Relaxed surfaces of SrPbAl4B4O14 (P-1)

Miller indices refer to the conventional cell with roughly a = 7.9 Å, b = 5.0 Å, c = 17.1 Å, alpha = 81.0°, beta = 117.7°, gamma = 98.2°. A slab's termination, or an adsorbate's site, needn't be the most stable one. Unless it was free, the lattice is the bulk crystal's, which may come from another functional.

A (001) slab (8 Al, 8 B, 28 O, 2 Pb and 2 Sr atoms), relaxed in r2SCAN:
48
Lattice="5.0095 0 0 -1.1276 7.8523 0 0 0 30.3611" pbc="T T F"
Pb 2.607 5.638 7.988
O 4.251 4.287 8.991
O 0.846 7.092 9.142
O 3.449 7.249 9.318
O 1.668 4.22 9.501
B 0.334 4.209 9.829
B -0.3 7.442 9.818
O 3.273 1.776 10.149
Al 3.135 0.096 10.257
Al 3.153 3.444 10.404
O 1.058 0.218 11.019
O -0.124 3.987 11.114
O 2.342 7 11.696
O 2.393 3.732 12.015
Al 0.891 0.526 12.738
Al 0.574 3.77 12.762
B 2.351 7.376 12.981
B 2.795 4.374 13.185
O 0.475 2.109 13.254
O 2.356 0.03 13.618
O 4.07 4.396 13.638
O 3.554 7.445 13.673
O 1.672 4.798 13.855
Sr 3.816 1.767 15.097
Sr 0.066 6.085 15.264
O 2.209 3.054 16.506
O 0.328 0.407 16.688
O -0.188 3.457 16.723
O 1.526 7.822 16.743
O 3.407 5.744 17.107
B 1.087 3.479 17.176
B 1.531 0.476 17.38
Al 3.308 4.082 17.6
Al 2.991 7.327 17.623
O 1.488 4.121 18.346
O 1.54 0.853 18.665
O 4.006 3.865 19.247
O 2.824 7.635 19.342
Al 0.729 4.409 19.957
Al 0.747 7.757 20.104
O 0.609 6.076 20.212
B 4.182 0.411 20.543
B 3.548 3.643 20.532
O 2.213 3.632 20.86
O 0.433 0.603 21.043
O 3.036 0.761 21.219
O -0.369 3.566 21.37
Pb 1.275 2.214 22.373

A (10-1) slab (16 Al, 16 B, 56 O, 4 Pb and 4 Sr atoms), relaxed in r2SCAN:
96
Lattice="5.0095 0 0 -1.5316 15.0195 0 0 0 32.4642" pbc="T T F"
O 4.667 1.126 8.204
B 3.613 1.991 8.205
O 4.097 3.304 8.25
O -0.165 5.831 8.414
O 2.232 6.281 8.417
O 2.353 1.606 8.496
B 1.128 5.459 8.471
O 1.569 4.128 8.641
Al 3.345 4.818 8.798
Al 0.807 2.452 8.852
Pb 3.832 7.417 10.027
Sr 3.691 0.276 10.352
O 0.457 2.089 10.543
O 3.435 5.242 10.532
O 0.588 13.604 11.315
O 3.194 13.41 11.631
O 0.468 9.357 11.759
B -0.545 12.961 11.757
O 2.821 8.73 11.944
B 1.774 9.632 11.89
O 2.352 10.905 12.061
Al 0.576 2.469 12.222
O 2.421 3.187 12.23
Al 3.195 4.816 12.205
Al 1.696 12.551 12.345
O -0.187 11.825 12.478
Al -0.939 10.141 12.588
O -0.114 4.056 12.72
O 4.064 1.504 12.793
B 2.795 1.984 12.814
O 1.704 5.672 12.799
B 0.39 5.361 12.862
O 4.319 6.217 12.892
O 1.667 1.293 13.184
O 1.861 13.075 13.995
Pb 2.672 7.453 14.212
O 4.004 9.724 14.272
Sr -1.469 14.894 14.471
O 2.355 3.37 15.565
Al 1.44 12.499 15.564
O 0.861 5.867 15.688
O 1.302 10.779 15.763
O 3.57 1.382 15.926
B 2.366 2.077 15.888
O 3.502 5.762 15.865
B -0.272 5.21 16.039
Al -0.848 9.947 15.986
O -0.018 13.369 16.11
O 1.241 1.413 16.354
B 1.495 9.572 16.425
Al 2.071 4.834 16.478
O 2.662 13.4 16.538
O 2.73 9.019 16.599
B -1.144 12.705 16.577
O -0.079 4.002 16.701
O 0.361 8.915 16.776
Al -0.217 2.283 16.9
O -1.132 11.412 16.9
Sr 1.161 14.907 17.993
O 2.228 5.058 18.193
Pb 3.561 7.329 18.252
O 4.371 1.706 18.469
O -0.444 13.489 19.28
O 1.913 8.564 19.572
B 0.832 9.421 19.602
B 3.437 12.798 19.65
O -0.481 9.109 19.666
O 1.336 10.726 19.744
O 2.168 13.278 19.671
Al 2.162 4.641 19.877
O 1.409 2.957 19.986
Al 4.536 2.231 20.119
O 3.812 11.595 20.234
Al 0.646 12.313 20.243
Al 3.037 9.966 20.259
O 3.88 3.877 20.403
O 3.411 6.052 20.521
B 4.458 5.149 20.574
B 1.767 1.821 20.707
O 0.754 5.425 20.705
O 3.038 1.372 20.833
O 0.635 1.177 21.149
O 2.797 9.54 21.932
O 0.766 12.693 21.921
Sr 2.541 14.506 22.112
Pb 2.4 7.365 22.437
Al 0.415 12.329 23.612
Al 2.887 9.963 23.667
O -0.347 10.654 23.823
O 4 8.5 24.047
O 1.388 8.951 24.05
B 0.095 9.323 23.994
O -1.13 13.176 23.968
O 2.135 11.477 24.214
B 2.62 12.791 24.259
O 1.565 13.656 24.26

A (10-2) slab (16 Al, 16 B, 56 O, 4 Pb and 4 Sr atoms), relaxed in r2SCAN with the first 44 atoms held:
96
Lattice="5.0095 0 0 -0.4039 17.0533 0 0 0 28.8122" pbc="T T F"
Al 4.177 5.28 11.935
O 2.727 4.168 12.031
Al 4.01 13.7 11.959
O 1.262 6.093 12.147
O 2.501 12.622 12.074
O 0.353 3.97 12.2
B 1.486 4.721 12.166
O 0.854 14.406 12.209
B 1.237 13.062 12.264
O 0.11 12.281 12.368
Pb 3.571 1.987 12.791
Al 1.454 7.713 12.777
Sr 3.538 10.4 12.816
Al 1.593 15.928 12.858
O 3.317 14.994 12.995
O 3.834 6.178 13.392
O -0.016 8.256 13.626
B 3.859 7.469 13.741
B 3.825 16.041 13.759
O 0.122 16.371 13.862
O 2.665 8.102 14.057
O 2.742 16.788 14.197
O 1.959 2.437 14.615
O 2.036 11.123 14.755
O 4.579 2.854 14.95
B 0.876 3.184 15.053
B 0.841 11.757 15.071
O 4.717 10.969 15.186
O 0.867 13.047 15.421
O 1.383 4.231 15.818
Pb 1.533 0.185 16.022
Al 3.107 3.297 15.954
Sr 1.163 8.825 15.996
Al 3.246 11.512 16.036
O 4.591 6.944 16.444
B 3.463 6.163 16.548
O 3.846 4.82 16.603
B 3.214 14.504 16.646
O 4.347 15.255 16.612
O 2.2 6.603 16.739
O 3.439 13.132 16.665
O 1.973 15.057 16.781
Al 0.69 5.525 16.853
Al 0.523 13.945 16.877
O 3.098 5.967 7.834
O 3.172 14.761 7.886
O 0.756 6.372 8.188
B 2.032 6.753 8.205
B 2.007 15.404 8.227
O 0.904 14.598 8.443
O 2.009 16.716 8.523
O 2.552 7.914 8.816
Al 4.264 6.917 8.965
Al 4.397 15.207 9.084
Sr 2.254 12.626 9.2
Pb 2.599 4.035 9.256
O 0.751 10.61 9.455
O -0.015 8.486 9.621
B 4.627 9.834 9.562
B 4.764 1.164 9.712
O 0.893 1.918 9.684
O 3.362 10.3 9.72
O 4.566 16.846 9.737
Al 2.085 0.604 9.942
O 3.529 1.746 9.853
Al 1.861 9.186 9.871
O 3.967 5.774 10.297
O 3.918 14.024 10.277
O 2.21 0.075 11.611
O 1.942 8.879 11.597
O 2.894 2.097 17.201
O 2.758 10.346 17.215
O 0.783 5.201 18.535
O 0.734 13.451 18.515
Al 3.02 1.568 18.87
Al 2.839 10.039 18.941
O 1.576 0.426 18.959
O 4.212 0.254 19.128
B 0.341 1.008 19.1
O 0.134 2.379 19.076
O 1.339 8.925 19.092
B 0.074 9.392 19.25
O 4.716 10.74 19.191
O 3.949 8.615 19.357
Sr 2.446 6.599 19.612
Pb 2.101 15.19 19.556
Al 0.304 4.018 19.728
Al 0.437 12.308 19.848
O 2.148 11.311 19.996
O 2.692 2.509 20.289
O 3.796 4.627 20.37
B 2.693 3.821 20.585
B 2.668 12.473 20.608
O 3.945 12.853 20.625
O 1.529 4.464 20.926
O 1.603 13.258 20.978

A (01-2) slab (24 Al, 24 B, 84 O, 6 Pb and 6 Sr atoms), relaxed in r2SCAN with the first 58 atoms held:
144
Lattice="7.9329 0 0 -1.4168 18.8943 0 0 0 27.6637" pbc="T T F"
Al -1.035 13.844 11.493
Al 6.819 4.368 11.583
O 0.607 17.802 11.641
O 5.17 8.053 11.749
Al 2.313 14.226 11.733
Al 3.491 7.677 11.99
O 0.634 13.85 11.973
O 5.197 4.102 12.081
Al -1.015 17.535 12.14
Al 6.839 8.059 12.229
Al 2.23 17.599 12.215
O 2.615 9.191 12.546
O 4.511 0.299 12.564
O -0.417 9.662 12.635
O 7.64 0.182 12.707
O 2.624 15.912 12.693
O -0.197 6.75 12.955
Sr 1.212 2.401 13.134
O 6.087 13.92 13.131
O 2.754 4.447 13.169
O 7.58 4.422 13.218
Pb 4.522 12.026 13.222
O 6.68 16.262 13.313
O 3.238 6.798 13.554
O 2.913 13.877 13.568
B 7.432 5.704 13.731
B 3.894 0.429 13.786
B 2.364 9.7 13.772
B 6.052 15.116 13.79
B 7.009 0.314 13.933
B 2.614 5.589 13.878
B 6.973 9.796 13.874
B 2.728 15.212 13.891
O 2.179 11.036 14.095
O 1.854 18.114 14.109
O 6.861 1.596 14.446
O 6.345 8.651 14.35
Pb 0.57 12.886 14.442
O 3.755 1.571 14.495
Sr 5.296 3.617 14.53
O 6.938 10.992 14.532
O 5.288 18.163 14.709
O 6.801 5.836 14.957
O 2.468 9 14.971
O 5.509 15.25 15.029
O 1.998 5.719 15.1
O 2.477 15.721 15.118
Al 2.862 7.313 15.449
Al 6.186 16.853 15.434
Al 6.106 7.377 15.524
O 1.312 1.916 15.583
O 4.458 11.062 15.691
Al 1.601 17.235 15.674
Al 2.779 10.686 15.931
O -0.078 16.859 15.914
O 4.485 7.111 16.022
Al 7.623 1.65 16.081
Al 6.127 11.068 16.171
O 1.624 14.479 7.606
O 6.042 4.866 7.743
Al 4.564 4.938 8.508
Al 3.071 14.484 8.529
Al 7.538 4.993 8.573
O 3.59 6.343 8.632
Al 0.241 14.525 8.559
O 0.355 6.591 8.686
O 3.842 16.094 8.676
O 0.534 3.577 8.809
O 3.86 12.996 8.879
O -0.521 16.065 8.887
O 6.926 10.792 9.249
O -0.367 13.11 9.252
Sr 0.548 18.529 9.319
O 0.266 1.255 9.386
Pb 5.241 9.348 9.357
O 3.764 1.309 9.472
O 4.041 3.725 9.582
B 0.173 2.563 9.662
B 3.14 6.763 9.835
B 6.882 12.017 9.804
B 3.164 16.312 9.832
B -0.212 6.814 9.895
B 3.467 2.478 10.003
O 3.723 10.856 9.975
B 3.66 12.23 9.992
B 6.516 16.184 9.957
O 2.849 8.045 10.22
O 2.385 15.141 10.162
O 7.027 5.609 10.328
Sr 6.033 0.567 10.498
O 6.231 17.439 10.469
O -0.259 7.959 10.596
Pb 1.39 9.935 10.558
O 6.101 15.111 10.641
O 3.064 17.439 10.562
O 7.486 2.899 10.902
O 3.213 5.98 11.001
O 6.287 12.266 11.02
O 2.734 2.748 11.153
O 3.248 12.805 11.198
Al 3.563 4.304 11.54
Al 2.946 1.714 16.124
O 3.775 3.27 16.51
O 1.844 12.107 16.466
O 6.738 12.646 16.644
O 3.296 0.038 16.663
O 6.955 3.119 16.762
O 6.924 9.802 17.023
O 2.028 7.474 17.102
Pb 3.702 14.978 17.106
O 5.351 16.953 17.067
Sr 0.476 5.451 17.166
O 6.794 7.473 17.194
O 7.415 0.409 17.336
O 2.243 16.867 17.444
O 2.707 9.771 17.501
B 3.042 3.54 17.66
B 6.509 8.728 17.707
B 1.432 12.682 17.672
O 1.369 14.057 17.689
B 1.928 8.601 17.831
B 1.952 18.149 17.828
B 5.304 18.098 17.769
B 6.143 12.895 17.86
B 6.336 3.455 18.001
O 2.468 2.293 18.082
O 2.744 4.709 18.192
O 6.242 4.763 18.277
Sr 4.544 6.384 18.345
Pb -0.149 15.564 18.307
O 5.459 11.802 18.411
O 6.099 14.121 18.414
O 5.613 8.847 18.777
O 1.232 11.916 18.785
O 5.974 2.441 18.855
O 1.25 8.818 18.988
O 4.737 18.321 18.978
O 1.502 18.57 19.032
Al 6.904 1.026 19.091
Al 2.021 10.428 19.134
Al 4.85 10.387 19.105
Al 1.945 1.08 19.155
O 0.467 1.152 19.92
O 3.468 10.434 20.057

A (012) slab (24 Al, 24 B, 84 O, 6 Pb and 6 Sr atoms), relaxed in r2SCAN with the first 48 atoms held:
144
Lattice="7.9329 0 0 1.4316 17.1922 0 0 0 27.8734" pbc="T T F"
Al 4.998 5.062 12.031
O 6.621 4.455 12.075
Al 8.243 5.018 12.12
Al 1.814 13.708 12.111
O 3.483 13.271 12.308
Pb 3.418 10.622 12.408
Sr 6.72 2.016 12.607
O 4.751 8.473 12.595
Al 5.161 13.641 12.557
O 5.414 15.426 12.739
O 1.072 3.54 12.822
O 4.178 3.595 12.825
O 8.481 6.603 12.82
O 8.935 12.236 12.834
O 5.761 11.818 12.968
O 8.849 14.896 13.022
O 5.223 0.082 13.111
O 1.719 8.579 13.063
O 1.851 17.096 13.061
O 4.604 6.173 13.387
B 4.501 7.551 13.551
B 1.176 7.496 13.68
B 9.153 16.025 13.672
B 6.038 16.205 13.718
B 4.039 3.401 14.155
B 0.924 3.581 14.202
B 8.9 12.11 14.193
B 5.576 12.055 14.322
O 5.473 13.433 14.486
O 3.422 2.332 14.762
O 0.292 2.51 14.812
O 8.357 11.027 14.811
O 1.228 4.71 14.851
O 4.315 7.788 14.905
O 1.141 7.37 15.039
O 5.898 16.011 15.049
O 4.662 4.18 15.135
O 1.595 13.003 15.054
O 9.005 16.066 15.052
Sr 1.924 0.398 15.267
Al 4.915 5.965 15.317
O 5.325 11.133 15.278
Pb 6.658 8.984 15.465
O 6.594 6.335 15.565
Al 8.263 5.898 15.763
Al 5.078 14.544 15.842
Al 1.834 14.588 15.753
O 3.455 15.151 15.799
O 7.475 7.522 7.745
Pb 4.224 12.693 7.778
O 4.213 16.166 7.793
O 5.077 9.149 8.208
Sr 7.492 4.205 8.254
O 5.03 6.065 8.278
Al 5.879 7.644 8.262
O 1.874 9.276 8.292
O 1.812 14.645 8.343
O 0.319 0.467 8.368
O 5.199 0.489 8.385
O 1.672 6.009 8.424
Al 1.119 7.746 8.352
Al 2.634 16.214 8.364
Al 5.771 16.207 8.459
O 6.139 14.369 8.622
O 5.754 11.4 8.686
O 1.139 2.642 8.905
O 6.007 2.666 8.996
O 2.966 11.306 8.961
B 5.2 10.211 9.059
B 0.529 1.491 9.245
B 2.3 10.176 9.238
B 5.465 1.482 9.312
B 4.896 6.108 9.623
B 1.739 14.6 9.69
B 1.436 6.039 9.764
B 6.043 14.517 9.978
O 5.674 7.201 10.145
O 1.278 7.365 10.186
O 2.433 15.715 10.297
O 5.901 15.872 10.262
O 4.999 10.003 10.442
O 1.099 4.991 10.539
O 4.245 5.291 10.483
O 1.193 13.654 10.473
O 0.283 1.261 10.638
O 1.986 9.907 10.616
O 5.072 1.278 10.676
Pb 7.352 11.636 10.695
Sr 2.723 2.837 10.768
O 5.982 13.558 10.936
Al 5.76 8.627 11.194
Al 1.053 8.601 11.425
O 7.359 9.12 11.426
Al 2.53 17.116 11.415
Al 5.746 17.083 11.542
O 2.694 0.491 11.611
O 5.951 1.923 16.262
Al 4.33 2.523 16.331
O 2.717 10.486 16.447
Al 1.09 11.005 16.448
Al 7.547 2.49 16.458
Al 4.316 10.979 16.68
O 4.094 6.048 16.937
Sr 7.353 16.769 17.105
O 3.573 1.136 17.198
O 0.429 1.153 17.235
Pb 2.725 7.97 17.178
O 8.09 9.699 17.257
O 8.978 14.615 17.334
O 0.951 5.952 17.4
O 5.078 9.603 17.432
O 5.832 14.315 17.391
O 4.175 3.734 17.612
O 7.643 3.891 17.576
O 8.798 12.241 17.687
O 4.402 12.405 17.728
B 4.033 5.089 17.896
B 8.64 13.567 18.11
B 8.337 5.006 18.184
B 5.181 13.498 18.251
B 0.183 0.922 18.628
B 3.18 0.932 18.561
B 7.776 9.43 18.635
B 4.876 9.395 18.814
O 7.11 8.3 18.912
O 4.069 16.94 18.877
O 8.938 16.964 18.969
O 4.323 8.206 19.188
O 3.938 5.237 19.251
Al 4.306 3.399 19.414
O 8.404 13.597 19.449
O 0.393 1.947 19.505
O 3.446 1.925 19.488
Al 7.443 3.392 19.51
O 8.265 4.961 19.53
Al 1.025 11.86 19.522
O 8.202 10.33 19.581
Al 4.198 11.962 19.611
O 5.046 13.541 19.595
Sr 2.584 15.401 19.62
O 5 10.457 19.666
O 5.863 3.44 20.08
Pb 5.852 6.913 20.096
O 2.602 12.084 20.129

A (010) slab (24 Al, 24 B, 84 O, 6 Pb and 6 Sr atoms), relaxed in r2SCAN with the first 58 atoms held:
144
Lattice="7.9329 0 0 0.0074 15.0974 0 0 0 30.2585" pbc="T T F"
O 3.95 3.377 11.938
O 3.327 5.944 12.328
O 7.513 1.824 12.633
O 0.295 6.299 12.65
O 4.518 13.957 12.632
O 2.71 1.649 12.693
O 6.933 9.307 12.676
O 7.648 13.782 12.693
O 3.901 9.662 12.998
O 3.278 12.229 13.388
O 7.057 4.541 13.585
B 3.076 5.738 13.639
B 3.902 13.429 13.743
Al 3.574 2.827 13.823
B 7.685 5.767 13.777
B 7.017 13.255 13.808
Al 6.819 2.842 13.921
Al 7.61 10.462 13.859
O 6.713 11.958 13.924
Sr 1.212 0.355 14.217
O 5.197 2.355 14.207
O 3.18 4.515 14.296
O 1.346 10.217 14.272
Al 3.025 10.663 14.263
Pb 5.234 8.009 14.385
O 2.891 6.708 14.612
O 3.762 14.034 14.944
O 6.868 14.08 14.915
O 7.65 6.443 14.962
O 7.58 2.034 15.343
O 2.754 2.081 15.314
O 6.799 9.671 15.296
O 3.625 9.406 15.646
Pb 1.282 8.106 15.874
Sr 5.296 0.663 16.042
Al 3.491 5.451 15.995
O 5.17 5.898 15.987
O 3.336 11.6 15.962
O 1.319 13.76 16.052
O 7.736 4.156 16.334
Al 7.63 13.273 16.338
Al 6.839 5.652 16.399
Al 2.942 13.288 16.435
B 2.614 2.685 16.516
B 7.432 2.859 16.45
B 6.764 10.348 16.482
B 3.44 10.377 16.619
O 7.392 11.573 16.674
O 3.238 3.885 16.871
O 2.615 6.453 17.26
O 1.998 2.158 17.626
O 6.801 2.332 17.565
O 7.516 6.808 17.582
O 6.221 9.815 17.609
O 6.936 14.291 17.626
O 3.806 14.465 17.565
O 3.189 10.17 17.931
O 2.566 12.738 18.32
O 7.532 13.908 7.713
O 1.955 4.927 8.121
O 3.167 2.857 8.192
O 4.592 9.994 8.307
O 7.69 4.174 8.415
O 3.8 14.957 8.357
O 7.359 11.621 8.521
O 3.168 12.615 8.473
B 3.001 4.143 8.621
B 7.374 12.989 8.631
Al 4.147 1.558 8.826
B 0.777 4.992 8.802
B 3.915 13.674 8.916
Sr 1.358 14.865 8.878
Pb 5.277 8.164 8.955
O 5.82 1.875 9.055
Al 3.382 10.927 9.059
Al 7.156 2.854 9.326
O 1.874 10.054 9.297
Al 0.253 10.493 9.451
O 3.758 4.747 9.575
O 0.63 5.801 9.946
O 7.472 13.481 10.016
O 4.579 13.504 10.106
O 7.217 9.178 10.241
O 0.224 1.584 10.298
O 3.581 1.404 10.504
O 4.081 8.62 10.903
Sr 5.968 0.061 11.046
O 7.453 3.595 11.031
O 3.894 11.017 10.956
Pb 1.916 7.645 11.07
O 2.017 13.245 11.134
Al 4.313 4.947 11.177
O 5.796 5.775 11.166
Al 7.429 5.382 11.298
B 7.834 2.314 11.414
O 0.049 11.037 11.361
Al 0.393 12.819 11.367
B 7.282 9.79 11.466
Al 3.653 12.774 11.49
B 3.382 2.123 11.604
B 3.989 9.782 11.621
B 2.527 6.333 18.637
B 3.134 13.992 18.655
Al 2.863 3.341 18.768
B 7.167 6.325 18.792
B 6.614 13.801 18.844
Al 6.123 3.295 18.891
O 6.467 5.077 18.897
Al 7.02 10.733 18.96
O 4.499 2.87 19.124
O 0.72 10.34 19.093
Al 2.203 11.167 19.081
Sr 0.541 0.956 19.212
Pb 4.6 8.469 19.188
O 6.996 12.52 19.228
O 2.622 5.098 19.302
O 2.435 7.494 19.355
O 2.935 14.711 19.755
O 7.232 6.936 20.018
O 6.292 14.531 19.96
O 1.937 2.611 20.153
O 6.977 2.633 20.242
O 5.886 10.314 20.312
O 2.758 11.368 20.683
Al 6.263 5.621 20.808
Al 7.293 13.26 20.933
O 4.642 6.06 20.962
Al 3.134 5.188 21.2
O 0.696 14.24 21.203
B 2.601 2.441 21.342
Pb 1.239 7.95 21.304
Sr 5.158 1.249 21.381
Al 2.369 14.556 21.432
B 5.739 11.122 21.456
B 7.074 3.125 21.628
B 3.515 11.972 21.638
O 7.09 4.494 21.737
O 3.348 3.5 21.786
O 6.759 11.941 21.844
O 2.716 1.157 21.902
O 1.925 6.121 21.952
O 4.561 11.187 22.137
O 3.349 13.258 22.066
O 6.917 2.206 22.546

A (010) slab (40 Al, 40 B, 140 O, 10 Pb and 10 Sr atoms), relaxed in r2SCAN with the first 58 atoms held:
240
Lattice="7.9329 0 0 0.0074 15.0974 0 0 0 40.1234" pbc="T T F"
O 3.238 3.885 16.871
O 2.615 6.453 17.26
O 1.998 2.158 17.626
O 6.801 2.332 17.565
O 7.516 6.808 17.582
O 6.221 9.815 17.609
O 6.936 14.291 17.626
O 3.806 14.465 17.565
O 3.189 10.17 17.931
O 2.566 12.738 18.32
O 6.345 5.05 18.517
B 2.364 6.246 18.572
B 6.973 6.275 18.709
B 6.304 13.764 18.741
B 3.189 13.938 18.675
Al 2.862 3.335 18.756
Al 6.898 10.971 18.792
Al 6.106 3.35 18.853
O 6.001 12.467 18.856
Sr 0.5 0.863 19.149
O 4.485 2.863 19.139
O 2.468 5.023 19.229
O 0.634 10.725 19.204
Al 2.313 11.172 19.196
Pb 4.522 8.517 19.317
O 2.179 7.217 19.545
O 6.156 14.589 19.848
O 6.938 6.952 19.895
O 3.05 14.542 19.876
O 2.042 2.589 20.247
O 6.087 10.18 20.229
O 6.868 2.543 20.276
O 2.913 9.915 20.579
Pb 0.57 8.614 20.806
Al 2.779 5.96 20.928
O 4.458 6.406 20.919
O 2.624 12.108 20.895
Sr 4.584 1.171 20.974
O 0.607 14.268 20.984
O 7.024 4.665 21.267
Al 6.127 6.161 21.332
Al 6.918 13.781 21.27
B 1.902 3.194 21.448
B 6.72 3.368 21.383
B 6.052 10.856 21.414
Al 2.23 13.796 21.368
B 2.728 10.885 21.551
O 6.68 12.082 21.606
O 2.526 4.394 21.803
O 1.903 6.961 22.193
O 6.089 2.841 22.498
O 6.804 7.316 22.515
O 5.509 10.324 22.541
O 3.094 14.974 22.497
O 1.286 2.666 22.558
O 6.224 14.799 22.558
O 2.477 10.679 22.863
O 1.854 13.246 23.253
O 7.298 14.151 7.876
O 1.667 4.966 7.958
O 3.681 0.048 8.326
O 3.196 3.17 8.342
O 7.462 4.038 8.262
O 4.731 10.204 8.357
O 3.199 12.778 8.426
O 7.39 11.796 8.47
B 0.451 4.985 8.595
B 2.718 4.39 8.664
B 7.243 13.137 8.709
Al 3.945 1.707 8.939
B 3.873 13.874 8.89
Pb 5.296 8.346 9.021
O 1.922 10.189 9.037
Al 3.413 11.085 8.981
Sr 1.299 14.88 8.995
Al 7.014 2.819 9.345
Al 0.324 10.631 9.328
O 5.58 1.954 9.372
O 0.213 5.861 9.654
O 3.139 5.148 9.755
O 7.319 9.274 10.123
O 7.346 13.519 10.123
O 4.483 13.745 10.117
O 0.124 1.603 10.274
O 3.094 1.465 10.484
Pb 1.93 7.365 10.665
O 4.021 8.765 10.948
O 3.795 11.173 10.92
O 7.438 3.643 10.983
Al 7.222 5.415 11.121
O 5.564 5.699 11.104
O 1.958 13.424 11.105
Sr 5.966 0.136 11.168
Al 4.071 4.927 11.211
O 0.21 11.105 11.212
B 7.852 2.379 11.392
B 7.416 9.896 11.353
Al 0.371 12.881 11.413
Al 3.58 12.916 11.458
B 3.192 2.125 11.632
B 3.906 9.948 11.606
O 3.945 3.296 11.866
O 3.07 5.912 12.345
O 0.148 6.265 12.424
O 7.013 9.43 12.54
O 7.695 1.918 12.646
O 4.524 13.919 12.697
O 7.678 13.892 12.75
O 2.673 1.695 12.822
O 3.876 9.907 12.999
O 3.043 12.36 13.414
O 7.072 4.532 13.624
B 7.646 5.769 13.642
B 2.982 5.712 13.676
O 6.803 11.942 13.713
B 7.028 13.261 13.787
B 3.817 13.46 13.768
Al 3.633 2.796 13.871
Al 6.883 2.856 13.934
Al 7.548 10.406 13.916
O 5.268 2.307 14.139
Pb 5.05 8.097 14.15
Sr 1.245 0.334 14.238
O 3.232 4.496 14.299
O 1.283 10.216 14.263
Al 2.93 10.767 14.257
O 2.833 6.678 14.646
O 7.687 6.488 14.822
O 6.801 13.985 14.942
O 3.733 14.064 14.979
O 6.65 9.653 15.26
O 2.872 2.031 15.368
O 7.622 2.043 15.359
O 3.544 9.398 15.629
O 5.188 5.933 15.943
Pb 1.282 8.099 15.903
Sr 5.304 0.65 16.039
Al 3.527 5.457 16.014
O 3.319 11.602 15.959
O 1.297 13.748 16.08
O 7.719 4.182 16.335
Al 6.871 5.714 16.295
Al 2.928 13.296 16.447
Al 7.615 13.254 16.35
B 2.653 2.666 16.535
B 7.439 2.879 16.459
B 6.701 10.331 16.455
B 3.408 10.366 16.607
O 7.361 11.545 16.589
O 5.664 5.587 23.534
B 1.684 6.765 23.516
B 2.439 14.465 23.589
Al 2.164 3.836 23.676
B 6.324 6.801 23.668
B 5.586 14.253 23.665
Al 5.41 3.878 23.773
Al 6.154 11.417 23.828
O 5.306 12.95 23.789
O 3.795 3.383 24.044
Sr 7.713 1.384 24.084
Al 1.565 11.675 24.11
O 1.773 5.53 24.165
Pb 3.81 9.033 24.221
O 7.837 11.199 24.181
O 1.548 7.733 24.494
O 2.212 0.003 24.755
O 5.403 15.089 24.765
O 6.374 7.478 24.863
O 1.359 3.068 25.145
O 6.224 3.147 25.182
O 5.338 10.643 25.301
O 2.259 10.453 25.477
O 1.859 12.636 25.824
Sr 3.84 1.7 25.885
Al 2.161 6.364 25.866
O 3.809 6.916 25.86
Pb 0.042 9.034 25.974
O 7.756 14.825 25.984
Al 5.477 6.725 26.208
Al 6.141 14.276 26.19
B 5.997 3.871 26.336
Al 1.459 14.336 26.252
B 1.275 3.672 26.355
O 6.222 5.189 26.411
B 2.11 11.419 26.448
B 5.378 11.362 26.481
O 5.953 12.599 26.499
O 2.049 4.771 26.71
O 1.216 7.224 27.124
O 2.412 0.339 27.301
O 0.567 3.212 27.426
O 5.347 3.24 27.373
O 5.323 0.117 27.477
O 6.012 7.702 27.584
O 4.944 10.866 27.699
O 2.022 11.219 27.779
O 1.146 13.835 28.258
B 1.186 7.183 28.517
B 1.9 15.006 28.491
Al 1.512 4.215 28.665
Al 4.721 4.251 28.711
B 5.173 14.753 28.731
B 5.609 7.236 28.77
O 4.882 6.026 28.911
Al 1.021 12.205 28.913
Sr 7.052 1.898 28.955
O 3.134 3.708 29.019
O 7.461 11.433 29.019
Al 5.803 11.716 29.003
O 5.586 13.489 29.141
O 1.297 5.958 29.204
O 1.071 8.367 29.175
Pb 3.162 9.766 29.458
O 1.991 0.569 29.639
O 4.961 0.432 29.849
O 0.609 3.387 30.006
O 5.679 3.613 30
O 5.706 7.857 30.001
O 1.953 11.984 30.368
O 4.879 11.27 30.47
O 7.437 0.08 30.752
Al 4.768 6.501 30.796
Al 6.011 14.313 30.779
Sr 3.792 2.252 31.128
Al 1.679 6.047 31.143
O 3.169 6.943 31.086
Pb 7.729 8.786 31.102
Al 1.14 0.328 31.184
B 1.218 3.258 31.234
B 5.781 3.994 31.415
B 4.641 12.147 31.528
B 2.373 12.742 31.459
O 1.893 4.354 31.697
O 5.635 5.336 31.653
O 1.404 1.986 31.797
O 0.361 6.927 31.767
O 1.896 13.961 31.781
O 5.563 13.093 31.861
O 5.727 2.981 32.247
O 3.425 12.166 32.165
